Relaxed structures from a DFT study of a vacancy of Ga next to a vacancy of N in GaN (P63mc)

They can include metastable forms and reference structures, such as a clean host or a free molecule. Learned potentials proposed many of the starting structures, and made any amorphous part.

A periodic cell (77 Ga and 77 N atoms, charge +1, net moment 1 μB), relaxed in HSE06:
154
Lattice="11.1438 -2.7574 5.1846 -1.592 -8.2721 10.3692 6.3679 -5.5148 -10.3692" pbc="T T T"
N 7.963 -6.458 -8.426
Ga 6.303 -7.329 -7.778
N 6.37 -7.352 -5.823
N 9.55 -7.356 -5.826
N 12.729 -7.362 -5.844
N 4.78 -4.568 -5.741
Ga 6.37 -9.18 -5.201
Ga 7.945 -6.469 -5.159
Ga 4.772 -6.375 -5.239
Ga 11.146 -6.445 -5.181
N 15.923 -9.277 -3.282
N 6.381 -9.188 -3.236
N 9.554 -9.196 -3.23
N 12.73 -9.202 -3.239
N 4.776 -6.447 -3.233
N 7.963 -6.435 -3.222
N 11.138 -6.441 -3.232
N 3.168 -3.672 -3.218
N 6.392 -3.666 -3.228
Ga 4.776 -10.065 -2.657
Ga 7.967 -10.108 -2.598
Ga 11.152 -10.116 -2.593
Ga 14.373 -10.07 -2.606
Ga 9.551 -7.359 -2.589
Ga 12.715 -7.399 -2.566
Ga 6.358 -7.343 -2.6
Ga 4.777 -4.598 -2.638
Ga 7.961 -4.593 -2.591
N 4.779 -4.6 -0.658
N 6.38 -12.879 -0.64
N 4.774 -10.099 -0.642
N 7.958 -10.116 -0.634
N 11.142 -10.11 -0.638
N 14.326 -10.106 -0.644
N 3.182 -7.356 -0.638
N 6.368 -7.362 -0.637
N 9.553 -7.359 -0.638
N 12.733 -7.355 -0.633
N 7.96 -4.602 -0.641
N 11.147 -4.603 -0.64
N 3.184 -1.838 -0.632
Ga 4.756 -11.965 -0.473
Ga 7.97 -11.944 -0.011
Ga 11.148 -11.943 -0.008
Ga 14.326 -11.927 -0.022
Ga 6.381 -9.187 -0.017
Ga 9.56 -9.191 0.001
Ga 12.747 -9.193 -0.003
Ga 14.364 -6.46 -0.018
Ga 4.777 -6.43 -0.018
Ga 7.965 -6.437 -0.011
Ga 11.15 -6.442 0.001
Ga 3.188 -3.69 -0.02
Ga 6.364 -3.685 -0.016
Ga 9.552 -3.69 -0.016
Ga 1.584 -0.947 -0.013
N 11.146 -11.942 1.949
N 14.32 -11.94 1.944
N 3.178 -9.192 1.943
N 6.374 -9.206 1.949
N 4.78 -6.447 1.948
N 7.97 -6.439 1.942
N 3.19 -3.702 1.942
N 6.366 -3.685 1.939
N 9.55 -3.695 1.935
N 9.542 -14.707 1.955
N 7.952 -11.946 1.954
N 9.542 -9.199 1.958
N 12.73 -9.191 1.955
N 1.583 -6.437 1.952
N 11.139 -6.441 1.951
Ga 9.604 -12.879 2.6
Ga 12.74 -12.863 2.575
Ga 7.974 -10.108 2.622
Ga 11.148 -10.103 2.595
Ga 14.331 -10.094 2.58
Ga 9.559 -7.354 2.599
Ga 12.735 -7.35 2.592
Ga 3.164 -7.301 2.595
Ga 6.395 -7.306 2.599
Ga 1.584 -4.593 2.592
Ga 4.784 -4.602 2.59
Ga 7.958 -4.599 2.587
Ga 11.142 -4.608 2.587
Ga 3.206 -1.896 2.593
Ga 6.359 -1.853 2.578
Ga 6.67 -13.075 2.732
Ga 4.768 -9.746 2.741
N 14.3 -15.649 4.514
N 9.554 -12.869 4.549
N 12.738 -12.867 4.53
N 11.142 -10.113 4.549
N 3.188 -7.359 4.544
N 6.373 -7.358 4.545
N 12.731 -7.356 4.548
N 9.552 -7.35 4.549
N 1.597 -4.598 4.547
N 4.776 -4.602 4.541
N 7.951 -4.599 4.522
N 11.152 -4.598 4.526
N 6.386 -12.868 4.565
N 1.593 -10.102 4.56
N 4.788 -10.092 4.571
N 7.966 -10.109 4.561
Ga 12.728 -14.715 5.135
Ga 4.728 -11.975 5.171
Ga 7.984 -11.933 5.224
Ga 11.15 -11.946 5.19
Ga 14.31 -11.941 5.162
Ga 3.157 -9.186 5.225
Ga 6.4 -9.178 5.229
Ga 9.564 -9.179 5.197
Ga 12.732 -9.187 5.178
Ga 1.596 -6.429 5.179
Ga 4.781 -6.434 5.19
Ga 7.967 -6.419 5.202
Ga 11.144 -6.428 5.197
Ga 3.188 -3.685 5.187
Ga 6.373 -3.685 5.183
Ga 9.55 -3.71 5.233
N 12.525 -14.584 7.048
N 11.147 -11.939 7.144
N 9.55 -9.187 7.148
N 1.605 -6.434 7.137
N 4.774 -6.44 7.139
N 7.946 -6.444 7.145
N 11.158 -6.445 7.146
N 7.971 -11.947 7.156
N 3.184 -9.194 7.157
N 6.371 -9.193 7.16
Ga 0.037 -7.379 7.719
Ga 9.56 -12.879 7.781
Ga 12.733 -12.841 7.822
Ga 1.591 -10.129 7.782
Ga 4.78 -10.119 7.785
Ga 7.967 -10.105 7.793
Ga 11.133 -10.102 7.787
Ga 3.195 -7.355 7.783
Ga 6.373 -7.345 7.783
Ga 9.549 -7.335 7.774
N 4.772 -10.111 9.735
N 7.962 -10.111 9.748
N 11.142 -10.109 9.746
N 3.18 -7.353 9.738
N 6.365 -7.351 9.735
N 9.552 -7.354 9.741
Ga 11.139 -11.958 10.366
Ga 3.182 -9.196 10.366
Ga 6.36 -9.187 10.356
Ga 9.55 -9.185 10.37
N 11.145 -11.96 12.318
N 6.35 -9.188 12.312
N 9.55 -9.193 12.368
Ga 7.915 -10.144 12.895

A periodic cell (77 Ga and 77 N atoms, charge +2, net moment 2 μB), relaxed in HSE06:
154
Lattice="11.1438 -2.7574 5.1846 -1.592 -8.2721 10.3692 6.3679 -5.5148 -10.3692" pbc="T T T"
N 7.961 -6.448 -8.426
Ga 6.389 -7.371 -7.734
N 6.375 -7.355 -5.81
N 9.551 -7.355 -5.827
N 12.73 -7.36 -5.839
N 4.78 -4.597 -5.803
Ga 6.373 -9.192 -5.187
Ga 4.77 -6.392 -5.218
Ga 11.145 -6.44 -5.179
Ga 7.956 -6.465 -5.147
N 15.918 -9.418 -3.307
N 6.381 -9.187 -3.231
N 9.55 -9.193 -3.23
N 12.725 -9.198 -3.236
N 4.776 -6.444 -3.234
N 7.962 -6.434 -3.217
N 11.135 -6.438 -3.231
N 3.179 -3.679 -3.235
N 6.382 -3.673 -3.246
Ga 4.777 -10.061 -2.653
Ga 7.967 -10.109 -2.594
Ga 11.136 -10.116 -2.59
Ga 14.282 -10.118 -2.561
Ga 9.549 -7.358 -2.583
Ga 12.703 -7.389 -2.56
Ga 6.361 -7.343 -2.594
Ga 4.779 -4.598 -2.625
Ga 7.957 -4.59 -2.592
N 4.779 -4.6 -0.654
N 6.384 -12.881 -0.64
N 4.774 -10.092 -0.641
N 7.958 -10.115 -0.633
N 11.141 -10.111 -0.638
N 14.321 -10.111 -0.632
N 3.183 -7.353 -0.637
N 6.367 -7.359 -0.635
N 9.552 -7.358 -0.635
N 12.731 -7.359 -0.631
N 7.958 -4.599 -0.641
N 11.146 -4.603 -0.636
N 3.184 -1.841 -0.637
Ga 4.771 -11.953 -0.483
Ga 7.976 -11.943 -0.012
Ga 11.147 -11.944 -0.007
Ga 14.324 -11.941 -0.008
Ga 6.383 -9.184 -0.015
Ga 9.558 -9.19 0.003
Ga 12.734 -9.191 0.01
Ga 14.363 -6.466 -0.034
Ga 4.776 -6.43 -0.014
Ga 7.964 -6.435 -0.011
Ga 11.147 -6.441 0.004
Ga 3.189 -3.69 -0.018
Ga 6.364 -3.683 -0.013
Ga 9.551 -3.69 -0.014
Ga 1.593 -0.945 -0.02
N 11.15 -11.94 1.949
N 14.321 -11.939 1.948
N 3.175 -9.189 1.942
N 6.374 -9.204 1.949
N 7.97 -6.438 1.945
N 3.186 -3.698 1.943
N 6.364 -3.683 1.944
N 9.55 -3.693 1.945
N 9.544 -14.705 1.952
N 7.96 -11.943 1.951
N 9.543 -9.198 1.959
N 12.73 -9.191 1.96
N 1.578 -6.432 1.951
N 4.778 -6.445 1.95
N 11.141 -6.441 1.954
Ga 9.61 -12.876 2.6
Ga 12.739 -12.86 2.578
Ga 7.975 -10.105 2.622
Ga 11.146 -10.103 2.598
Ga 14.329 -10.094 2.585
Ga 9.559 -7.355 2.597
Ga 12.741 -7.35 2.587
Ga 3.161 -7.299 2.595
Ga 6.393 -7.307 2.598
Ga 1.589 -4.597 2.593
Ga 4.782 -4.603 2.59
Ga 7.953 -4.601 2.58
Ga 11.147 -4.61 2.579
Ga 3.221 -1.894 2.595
Ga 6.36 -1.851 2.58
Ga 6.689 -13.066 2.737
Ga 4.767 -9.742 2.736
N 14.304 -15.639 4.535
N 9.554 -12.869 4.549
N 12.737 -12.864 4.533
N 3.188 -7.36 4.542
N 6.371 -7.359 4.545
N 12.733 -7.353 4.546
N 1.596 -4.597 4.545
N 4.776 -4.601 4.542
N 7.953 -4.598 4.531
N 11.148 -4.596 4.534
N 6.387 -12.871 4.565
N 1.595 -10.108 4.558
N 4.784 -10.099 4.565
N 7.965 -10.11 4.561
N 11.141 -10.112 4.55
N 9.551 -7.351 4.551
Ga 12.719 -14.702 5.141
Ga 9.549 -3.694 5.141
Ga 4.728 -11.98 5.154
Ga 7.986 -11.931 5.226
Ga 11.147 -11.943 5.192
Ga 14.31 -11.937 5.164
Ga 3.157 -9.187 5.222
Ga 6.397 -9.183 5.226
Ga 9.562 -9.183 5.197
Ga 12.731 -9.187 5.176
Ga 1.597 -6.431 5.18
Ga 4.779 -6.435 5.189
Ga 7.964 -6.431 5.192
Ga 11.146 -6.438 5.185
Ga 3.187 -3.685 5.188
Ga 6.365 -3.681 5.181
N 12.534 -14.593 7.06
N 11.144 -11.94 7.145
N 9.549 -9.186 7.149
N 1.607 -6.433 7.136
N 4.777 -6.438 7.139
N 7.954 -6.439 7.144
N 11.147 -6.436 7.142
N 7.968 -11.946 7.158
N 3.186 -9.194 7.154
N 6.372 -9.194 7.157
Ga 0.044 -7.381 7.717
Ga 9.557 -12.877 7.784
Ga 12.731 -12.84 7.82
Ga 1.596 -10.133 7.774
Ga 4.779 -10.123 7.778
Ga 7.966 -10.108 7.797
Ga 11.133 -10.104 7.789
Ga 3.196 -7.357 7.782
Ga 6.364 -7.354 7.784
Ga 9.549 -7.349 7.785
N 4.773 -10.114 9.73
N 11.143 -10.111 9.749
N 3.182 -7.354 9.736
N 6.366 -7.352 9.734
N 9.553 -7.355 9.746
N 7.962 -10.111 9.752
Ga 11.141 -11.961 10.366
Ga 3.185 -9.197 10.361
Ga 6.358 -9.19 10.356
Ga 9.552 -9.191 10.375
N 11.148 -11.963 12.32
N 6.351 -9.187 12.316
N 9.552 -9.193 12.377
Ga 7.916 -10.137 12.889

A periodic cell (77 Ga and 77 N atoms, charge +3, net moment 1 μB), relaxed in HSE06:
154
Lattice="11.1438 -2.7574 5.1846 -1.592 -8.2721 10.3692 6.3679 -5.5148 -10.3692" pbc="T T T"
N 7.962 -6.433 -8.398
Ga 6.359 -7.357 -7.788
N 6.356 -7.36 -5.831
N 9.566 -7.364 -5.829
N 12.74 -7.352 -5.816
N 4.765 -4.599 -5.832
Ga 7.96 -6.484 -5.256
Ga 6.369 -9.198 -5.199
Ga 4.763 -6.437 -5.203
Ga 11.15 -6.433 -5.193
N 6.369 -9.2 -3.247
N 9.548 -9.199 -3.24
N 12.731 -9.189 -3.228
N 15.914 -9.194 -3.229
N 7.958 -6.459 -3.234
N 4.77 -6.428 -3.248
N 11.145 -6.428 -3.241
N 3.184 -3.672 -3.23
N 6.35 -3.666 -3.234
Ga 7.96 -4.598 -3.079
Ga 6.349 -7.365 -2.65
Ga 4.777 -10.105 -2.591
Ga 7.958 -10.114 -2.598
Ga 11.143 -10.112 -2.595
Ga 14.321 -10.112 -2.595
Ga 9.565 -7.365 -2.644
Ga 12.739 -7.354 -2.595
Ga 15.91 -7.357 -2.603
Ga 4.759 -4.606 -2.617
N 6.163 -7.468 -0.72
N 9.748 -7.466 -0.712
N 4.764 -4.599 -0.652
N 6.367 -12.869 -0.633
N 4.773 -10.12 -0.637
N 7.959 -10.118 -0.639
N 11.149 -10.116 -0.642
N 14.321 -10.11 -0.644
N 3.176 -7.349 -0.643
N 12.738 -7.348 -0.639
N 11.156 -4.598 -0.647
N 3.183 -1.836 -0.634
Ga 4.778 -11.955 0.014
Ga 7.953 -11.952 0.007
Ga 11.153 -11.95 -0.001
Ga 14.324 -11.94 0
Ga 3.185 -9.191 -0.001
Ga 6.375 -9.245 0.021
Ga 9.546 -9.249 0.022
Ga 12.735 -9.193 -0.002
Ga 4.729 -6.419 0.034
Ga 11.185 -6.417 0.037
Ga 14.329 -6.433 -0.002
Ga 3.116 -3.667 0.003
Ga 1.587 -0.91 0.015
Ga 6.029 -3.482 0.13
N 9.556 -14.708 1.947
N 11.149 -11.951 1.949
N 3.189 -3.681 1.948
N 4.778 -11.953 1.971
N 7.958 -11.95 1.967
N 14.332 -11.947 1.953
N 3.185 -9.188 1.951
N 6.368 -9.198 1.957
N 9.554 -9.2 1.957
N 12.734 -9.191 1.95
N 1.588 -6.434 1.952
N 4.767 -6.431 1.962
N 11.15 -6.427 1.964
N 6.36 -3.667 1.959
N 9.562 -3.666 1.965
N 7.961 -6.434 2.196
Ga 6.368 -12.868 2.599
Ga 9.561 -12.862 2.584
Ga 12.741 -12.853 2.597
Ga 4.767 -10.111 2.586
Ga 7.961 -10.108 2.597
Ga 11.153 -10.12 2.594
Ga 14.323 -10.111 2.585
Ga 3.166 -7.359 2.598
Ga 6.318 -7.385 2.606
Ga 9.6 -7.387 2.607
Ga 12.745 -7.364 2.59
Ga 1.585 -4.6 2.592
Ga 4.75 -4.615 2.63
Ga 7.961 -4.551 2.604
Ga 11.172 -4.611 2.635
Ga 3.188 -1.842 2.586
Ga 6.373 -1.797 2.624
N 9.568 -12.871 4.538
N 12.741 -12.867 4.546
N 1.608 -10.114 4.541
N 4.777 -10.097 4.542
N 7.963 -10.098 4.547
N 11.141 -10.113 4.545
N 12.72 -7.36 4.54
N 3.182 -7.349 4.548
N 1.592 -4.597 4.54
N 7.959 -4.582 4.54
N 14.329 -15.623 4.56
N 6.371 -12.868 4.601
N 6.361 -7.355 4.552
N 9.553 -7.354 4.552
N 4.781 -4.598 4.556
N 11.144 -4.593 4.563
Ga 4.735 -11.925 5.122
Ga 8.006 -11.926 5.126
Ga 12.737 -14.698 5.195
Ga 11.158 -11.947 5.183
Ga 3.189 -9.179 5.184
Ga 6.37 -9.189 5.186
Ga 9.56 -9.19 5.188
Ga 12.723 -9.197 5.187
Ga 1.597 -6.428 5.186
Ga 4.772 -6.436 5.195
Ga 7.956 -6.432 5.18
Ga 11.136 -6.435 5.194
Ga 3.183 -3.69 5.181
Ga 6.365 -3.672 5.197
Ga 9.551 -3.673 5.197
N 12.732 -14.704 7.141
N 7.979 -11.94 7.137
N 11.145 -11.947 7.14
N 3.182 -9.19 7.141
N 6.368 -9.193 7.142
N 9.55 -9.192 7.141
N 1.588 -6.435 7.138
N 4.775 -6.435 7.142
N 7.956 -6.432 7.129
N 11.144 -6.436 7.138
Ga 9.573 -12.876 7.756
Ga 12.742 -12.868 7.769
Ga 1.594 -10.108 7.778
Ga 4.775 -10.089 7.758
Ga 7.961 -10.09 7.759
Ga 11.144 -10.108 7.773
Ga 0.003 -7.349 7.784
Ga 3.181 -7.344 7.771
Ga 6.369 -7.344 7.774
Ga 9.547 -7.346 7.765
N 4.783 -10.098 9.722
N 7.953 -10.1 9.722
N 11.14 -10.108 9.732
N 6.371 -7.359 9.729
N 3.184 -7.337 9.727
N 9.546 -7.339 9.718
Ga 11.212 -11.934 10.374
Ga 6.37 -9.17 10.392
Ga 3.149 -9.139 10.37
Ga 9.588 -9.138 10.372
Ga 8.3 -11.753 10.504
N 11.139 -11.949 12.322
N 6.371 -9.189 12.331
N 9.551 -9.192 12.319
Ga 7.962 -10.066 13

A periodic cell (77 Ga and 77 N atoms, charge -2), relaxed in HSE06:
154
Lattice="11.1438 -2.7574 5.1846 -1.592 -8.2721 10.3692 6.3679 -5.5148 -10.3692" pbc="T T T"
N 7.937 -6.404 -8.409
Ga 6.367 -7.348 -7.781
N 6.364 -7.357 -5.824
N 9.536 -7.351 -5.823
N 12.699 -7.344 -5.815
N 4.783 -4.594 -5.82
Ga 6.368 -9.196 -5.177
Ga 4.778 -6.435 -5.183
Ga 7.949 -6.434 -5.186
Ga 11.133 -6.433 -5.187
N 6.376 -9.195 -3.242
N 9.559 -9.188 -3.232
N 12.745 -9.187 -3.234
N 15.942 -9.159 -3.225
N 4.778 -6.44 -3.226
N 7.962 -6.434 -3.229
N 11.155 -6.433 -3.228
N 3.187 -3.678 -3.229
N 6.366 -3.677 -3.215
Ga 7.956 -10.115 -2.59
Ga 11.151 -10.107 -2.595
Ga 14.345 -10.09 -2.6
Ga 6.369 -7.373 -2.576
Ga 9.557 -7.352 -2.591
Ga 12.764 -7.349 -2.599
Ga 16.011 -7.302 -2.616
Ga 4.773 -4.604 -2.581
Ga 7.96 -4.599 -2.585
Ga 4.775 -10.133 -2.525
N 6.5 -12.944 -0.674
N 4.777 -9.963 -0.674
N 7.975 -10.105 -0.639
N 11.155 -10.104 -0.639
N 14.334 -10.107 -0.643
N 12.744 -7.35 -0.64
N 3.161 -7.334 -0.628
N 6.397 -7.334 -0.627
N 9.563 -7.348 -0.636
N 4.782 -4.609 -0.628
N 7.968 -4.587 -0.635
N 11.146 -4.594 -0.646
N 3.194 -1.873 -0.627
Ga 7.918 -11.964 -0.019
Ga 14.336 -11.951 0.004
Ga 11.155 -11.948 0.002
Ga 3.217 -9.228 -0.02
Ga 6.336 -9.228 -0.019
Ga 9.549 -9.195 -0.005
Ga 12.744 -9.19 0.001
Ga 4.779 -6.459 -0.008
Ga 7.967 -6.428 0.006
Ga 11.151 -6.43 0
Ga 14.334 -6.431 0
Ga 3.187 -3.687 0.002
Ga 6.369 -3.677 0.006
Ga 1.582 -0.875 -0.019
N 14.318 -11.952 1.941
N 9.554 -3.684 1.943
N 9.543 -14.705 1.954
N 7.916 -11.947 1.96
N 11.128 -11.947 1.958
N 3.199 -9.228 1.959
N 6.349 -9.23 1.961
N 9.548 -9.194 1.955
N 12.738 -9.194 1.955
N 1.595 -6.444 1.957
N 4.775 -6.442 1.955
N 7.953 -6.444 1.962
N 11.144 -6.44 1.954
N 3.18 -3.673 1.961
N 6.368 -3.676 1.961
Ga 9.524 -12.867 2.585
Ga 12.735 -12.872 2.594
Ga 6.274 -12.818 2.566
Ga 4.773 -10.218 2.568
Ga 7.952 -10.116 2.585
Ga 11.143 -10.112 2.592
Ga 14.331 -10.131 2.608
Ga 3.194 -7.379 2.586
Ga 6.358 -7.378 2.587
Ga 9.551 -7.354 2.592
Ga 12.737 -7.355 2.596
Ga 1.594 -4.601 2.592
Ga 4.777 -4.598 2.593
Ga 7.97 -4.591 2.608
Ga 11.143 -4.588 2.596
Ga 3.169 -1.819 2.587
Ga 6.375 -1.829 2.603
N 14.195 -15.699 4.51
N 6.354 -12.864 4.547
N 9.538 -12.864 4.544
N 12.722 -12.863 4.545
N 1.59 -10.109 4.545
N 4.77 -10.125 4.548
N 7.956 -10.111 4.546
N 11.135 -10.111 4.547
N 3.184 -7.359 4.542
N 6.359 -7.368 4.546
N 9.55 -7.361 4.548
N 12.729 -7.353 4.55
N 1.594 -4.598 4.541
N 4.775 -4.598 4.548
N 11.142 -4.606 4.546
N 7.95 -4.629 4.556
Ga 12.777 -14.72 5.164
Ga 4.772 -11.951 5.204
Ga 11.146 -11.956 5.175
Ga 7.95 -11.95 5.176
Ga 3.181 -9.194 5.185
Ga 6.359 -9.201 5.179
Ga 9.548 -9.195 5.182
Ga 12.731 -9.191 5.184
Ga 1.59 -6.437 5.189
Ga 4.773 -6.436 5.183
Ga 7.954 -6.442 5.182
Ga 11.141 -6.423 5.18
Ga 3.183 -3.676 5.183
Ga 6.381 -3.668 5.172
Ga 9.561 -3.63 5.165
N 12.776 -14.704 7.144
N 11.145 -11.951 7.135
N 7.958 -11.949 7.134
N 3.18 -9.19 7.142
N 6.365 -9.191 7.136
N 9.551 -9.193 7.135
N 1.595 -6.429 7.124
N 4.777 -6.432 7.137
N 7.966 -6.426 7.139
N 11.145 -6.435 7.138
Ga 9.553 -12.867 7.774
Ga 12.741 -12.872 7.771
Ga 1.578 -10.102 7.794
Ga 4.77 -10.106 7.786
Ga 7.958 -10.11 7.777
Ga 11.143 -10.114 7.777
Ga 9.554 -7.353 7.778
Ga -0.018 -7.343 7.844
Ga 3.169 -7.345 7.792
Ga 6.37 -7.347 7.777
N 4.777 -10.111 9.735
N 7.963 -10.107 9.723
N 11.143 -10.111 9.723
N 6.381 -7.35 9.724
N 9.557 -7.354 9.723
N 3.22 -7.345 9.74
Ga 7.965 -11.941 10.378
Ga 11.143 -11.945 10.377
Ga 3.171 -9.184 10.363
Ga 6.37 -9.189 10.375
Ga 9.553 -9.191 10.389
N 11.139 -11.955 12.311
N 6.362 -9.186 12.31
N 9.55 -9.194 12.314
Ga 7.974 -10.101 13.029

A periodic cell (77 Ga and 77 N atoms, charge -1, net moment 1 μB), relaxed in HSE06:
154
Lattice="11.1438 -2.7574 5.1846 -1.592 -8.2721 10.3692 6.3679 -5.5148 -10.3692" pbc="T T T"
N 7.964 -6.442 -8.412
Ga 6.385 -7.383 -7.739
N 6.38 -7.353 -5.809
N 9.561 -7.355 -5.819
N 12.746 -7.349 -5.843
N 4.778 -4.583 -5.808
Ga 6.35 -9.194 -5.194
Ga 9.557 -9.197 -5.174
Ga 4.746 -6.448 -5.195
Ga 7.967 -6.439 -5.175
Ga 11.159 -6.443 -5.172
N 12.641 -9.123 -3.276
N 16.137 -9.057 -3.312
N 6.355 -9.198 -3.235
N 9.53 -9.203 -3.226
N 4.799 -6.418 -3.207
N 7.966 -6.437 -3.224
N 11.138 -6.405 -3.225
N 3.184 -3.671 -3.222
N 6.373 -3.668 -3.224
Ga 4.768 -10.112 -2.588
Ga 7.956 -10.108 -2.594
Ga 11.202 -10.082 -2.601
Ga 6.37 -7.354 -2.593
Ga 9.568 -7.362 -2.6
Ga 12.74 -7.396 -2.598
Ga 15.894 -7.306 -2.558
Ga 4.78 -4.593 -2.587
Ga 7.96 -4.6 -2.592
N 3.185 -7.35 -0.651
N 6.367 -12.869 -0.638
N 4.777 -10.114 -0.63
N 7.957 -10.112 -0.635
N 11.144 -10.106 -0.639
N 6.372 -7.357 -0.634
N 9.553 -7.353 -0.638
N 12.736 -7.34 -0.634
N 4.776 -4.587 -0.628
N 7.958 -4.597 -0.636
N 11.14 -4.59 -0.629
N 3.184 -1.833 -0.638
N 14.351 -10.109 -0.518
Ga 4.77 -11.952 0.002
Ga 7.965 -11.95 -0.005
Ga 11.164 -11.936 -0.024
Ga 14.333 -11.895 -0.011
Ga 6.369 -9.193 0.003
Ga 9.563 -9.195 -0.007
Ga 12.785 -9.21 -0.048
Ga 4.774 -6.436 -0.01
Ga 7.963 -6.438 -0.003
Ga 11.149 -6.441 -0.005
Ga 14.319 -6.436 0.005
Ga 3.179 -3.673 0
Ga 6.371 -3.675 0.006
Ga 9.547 -3.679 0.007
Ga 1.588 -0.921 0.001
N 9.553 -14.709 1.948
N 11.147 -11.952 1.941
N 1.588 -6.431 1.947
N 7.958 -11.955 1.952
N 14.326 -11.969 1.973
N 4.777 -11.939 1.958
N 3.181 -9.184 1.953
N 6.369 -9.188 1.961
N 9.546 -9.192 1.956
N 12.722 -9.18 1.96
N 4.777 -6.436 1.95
N 7.958 -6.435 1.955
N 11.135 -6.433 1.958
N 3.162 -3.677 1.953
N 6.368 -3.682 1.961
N 9.54 -3.68 1.966
Ga 14.329 -10.106 2.547
Ga 6.363 -12.871 2.595
Ga 9.558 -12.869 2.587
Ga 12.737 -12.867 2.592
Ga 4.773 -10.101 2.592
Ga 7.96 -10.115 2.589
Ga 11.15 -10.108 2.579
Ga 9.545 -7.354 2.595
Ga 12.731 -7.357 2.588
Ga 3.183 -7.347 2.59
Ga 6.372 -7.349 2.597
Ga 1.564 -4.599 2.593
Ga 4.766 -4.596 2.591
Ga 7.95 -4.611 2.618
Ga 11.144 -4.597 2.584
Ga 3.192 -1.841 2.6
Ga 6.374 -1.838 2.589
N 14.324 -15.622 4.53
N 6.368 -12.871 4.549
N 9.554 -12.871 4.542
N 12.733 -12.867 4.55
N 1.592 -10.104 4.549
N 4.776 -10.108 4.547
N 7.959 -10.117 4.543
N 11.142 -10.114 4.543
N 3.187 -7.35 4.546
N 1.583 -4.594 4.543
N 4.769 -4.602 4.527
N 11.144 -4.597 4.536
N 6.376 -7.356 4.559
N 9.543 -7.358 4.559
N 12.729 -7.347 4.551
N 7.954 -4.636 4.591
Ga 9.534 -3.683 5.146
Ga 12.731 -14.708 5.187
Ga 7.963 -11.957 5.183
Ga 11.142 -11.951 5.185
Ga 4.776 -11.95 5.191
Ga 14.325 -11.943 5.176
Ga 3.184 -9.188 5.185
Ga 6.369 -9.199 5.184
Ga 9.552 -9.204 5.181
Ga 12.738 -9.193 5.17
Ga 1.594 -6.43 5.185
Ga 4.781 -6.423 5.183
Ga 11.135 -6.432 5.18
Ga 6.356 -3.673 5.241
Ga 7.958 -6.464 5.28
N 12.731 -14.689 7.139
N 7.955 -11.947 7.137
N 11.139 -11.938 7.141
N 3.189 -9.186 7.139
N 6.374 -9.191 7.134
N 9.544 -9.197 7.133
N 1.607 -6.439 7.14
N 4.827 -6.434 7.133
N 11.086 -6.439 7.136
Ga 6.46 -7.324 7.732
Ga 9.441 -7.335 7.732
Ga 9.548 -12.865 7.782
Ga 12.727 -12.861 7.777
Ga 1.595 -10.106 7.776
Ga 4.78 -10.102 7.778
Ga 7.957 -10.118 7.773
Ga 11.141 -10.102 7.776
Ga 0.007 -7.351 7.773
Ga 3.218 -7.343 7.773
N 4.78 -10.107 9.731
N 7.96 -10.115 9.728
N 11.144 -10.105 9.73
N 3.194 -7.35 9.727
N 9.532 -7.35 9.693
N 6.393 -7.343 9.691
Ga 11.142 -11.945 10.367
Ga 3.187 -9.187 10.365
Ga 6.376 -9.174 10.35
Ga 9.547 -9.18 10.353
N 11.144 -11.947 12.322
N 6.368 -9.187 12.305
N 9.558 -9.193 12.312
Ga 7.958 -10.102 12.947
